Relaxed surfaces of B7N7Mo4S7SeNiCoMnCl6 (P-3)

Miller indices refer to the conventional cell with roughly a = 6.5 Å, c = 30.7 Å. A slab's termination, or an adsorbate's site, needn't be the most stable one. Unless it was free, the lattice is the bulk crystal's, which may come from another functional.

A (0001) slab (14 B, 12 Cl, 2 Co, 2 Mn, 8 Mo, 14 N, 2 Ni, 14 S and 2 Se atoms), relaxed in r2SCAN+rVV10:
70
Lattice="6.51 0 0 -3.255 5.6378 0 0 0 42.1271" pbc="T T F"
N 1.395 0.269 7.307
B 2.791 0.536 7.298
N 5.58 1.074 7.307
B 0.465 1.343 7.298
N 3.255 1.879 7.314
B 4.65 2.149 7.298
N 0.929 2.684 7.265
B 2.324 2.953 7.298
N -1.395 3.491 7.265
B 0 3.759 7.261
N 2.79 4.295 7.307
B -2.325 4.564 7.298
N 0.466 5.1 7.265
B 1.86 5.369 7.298
S 3.25 0.004 10.646
S 1.634 2.821 10.646
S 4.881 2.813 10.646
S 0 0 10.678
Mo 0.004 1.895 12.182
Mo 3.255 1.879 12.182
Mo -1.616 4.687 12.182
Mo 1.612 4.694 12.182
S -1.623 2.813 13.708
S 1.631 2.826 13.708
S -0.008 5.637 13.708
Se 0 0 13.874
Cl 1.003 1.844 17.07
Cl -2.159 3.847 17.07
Cl 1.157 5.584 17.07
Ni 0 0 18.334
Mn 3.255 1.879 18.319
Co 0 3.759 18.326
Cl -1.017 1.863 19.582
Cl 2.15 3.826 19.582
Cl -1.133 5.587 19.582
Cl 4.388 0.051 22.545
Cl 1.105 1.812 22.545
Cl 4.272 3.775 22.545
Ni 0 0 23.793
Co 3.255 1.879 23.801
Mn 0 3.759 23.808
Cl 2.098 0.054 25.057
Cl 5.414 1.79 25.057
Cl 2.252 3.794 25.057
Se 0 0 28.254
S 3.263 0.001 28.419
S 1.624 2.812 28.419
S 4.878 2.825 28.419
Mo 1.643 0.944 29.945
Mo 4.871 0.951 29.945
Mo 3.251 3.743 29.945
Mo 0 3.759 29.945
S 0 0 31.45
S -1.626 2.825 31.481
S 1.621 2.817 31.481
S 0.005 5.633 31.481
B 1.395 0.269 34.829
B 5.58 1.074 34.829
N 0.465 1.343 34.82
B 0.931 2.685 34.829
B -1.395 3.489 34.829
N 0 3.759 34.813
B 2.79 4.295 34.829
N -2.325 4.564 34.82
B 0.464 5.101 34.829
N 1.86 5.369 34.82
N 2.789 0.537 34.862
B 3.255 1.879 34.866
N 4.65 2.147 34.862
N 2.326 2.953 34.862

A (0001) slab (14 B, 12 Cl, 2 Co, 2 Mn, 8 Mo, 14 N, 2 Ni, 14 S and 2 Se atoms), relaxed in r2SCAN+rVV10:
70
Lattice="6.51 0 0 -3.255 5.6378 0 0 0 42.3686" pbc="T T F"
Cl 4.393 0.05 7.254
Cl 1.102 1.808 7.254
Cl 4.27 3.78 7.254
Ni 0 0 8.508
Co 3.255 1.879 8.513
Mn 0 3.759 8.523
Cl 2.101 0.055 9.771
Cl 5.412 1.792 9.771
Cl 2.252 3.791 9.771
Se 0 0 12.978
S 3.263 0.001 13.143
S 1.624 2.812 13.143
S 4.878 2.825 13.143
Mo 1.643 0.944 14.67
Mo 4.871 0.951 14.67
Mo 3.251 3.743 14.67
Mo 0 3.759 14.669
S 0 0 16.173
S -1.626 2.825 16.204
S 1.621 2.817 16.204
S 0.005 5.633 16.204
B 1.395 0.269 19.541
B 5.58 1.074 19.541
N 0.465 1.343 19.531
B 0.931 2.685 19.541
B -1.395 3.489 19.541
N 0 3.759 19.523
B 2.79 4.295 19.541
N -2.324 4.564 19.531
B 0.464 5.101 19.541
N 1.86 5.369 19.531
N 2.789 0.538 19.569
B 3.255 1.879 19.575
N 4.65 2.147 19.569
N 2.326 2.954 19.569
N 1.395 0.269 22.837
B 2.791 0.536 22.828
N 5.579 1.074 22.837
B 0.465 1.343 22.827
N 3.255 1.879 22.845
B 4.65 2.149 22.828
N 0.929 2.684 22.799
B 2.324 2.953 22.828
N -1.395 3.491 22.799
B 0 3.759 22.794
N 2.79 4.295 22.837
B -2.325 4.564 22.827
N 0.466 5.1 22.799
B 1.86 5.369 22.827
S 0 0 26.195
S 3.25 0.004 26.164
S 1.634 2.821 26.164
S 4.881 2.813 26.164
Mo 0.004 1.895 27.699
Mo 3.255 1.879 27.7
Mo -1.616 4.687 27.699
Mo 1.612 4.694 27.699
S -1.623 2.813 29.226
S 1.631 2.826 29.226
S -0.008 5.637 29.226
Se 0 0 29.391
Cl 1.003 1.847 32.597
Cl -2.157 3.846 32.597
Cl 1.154 5.583 32.597
Mn 3.255 1.879 33.846
Ni 0 0 33.86
Co 0 3.759 33.855
Cl -1.015 1.858 35.114
Cl 2.153 3.83 35.114
Cl -1.138 5.588 35.114
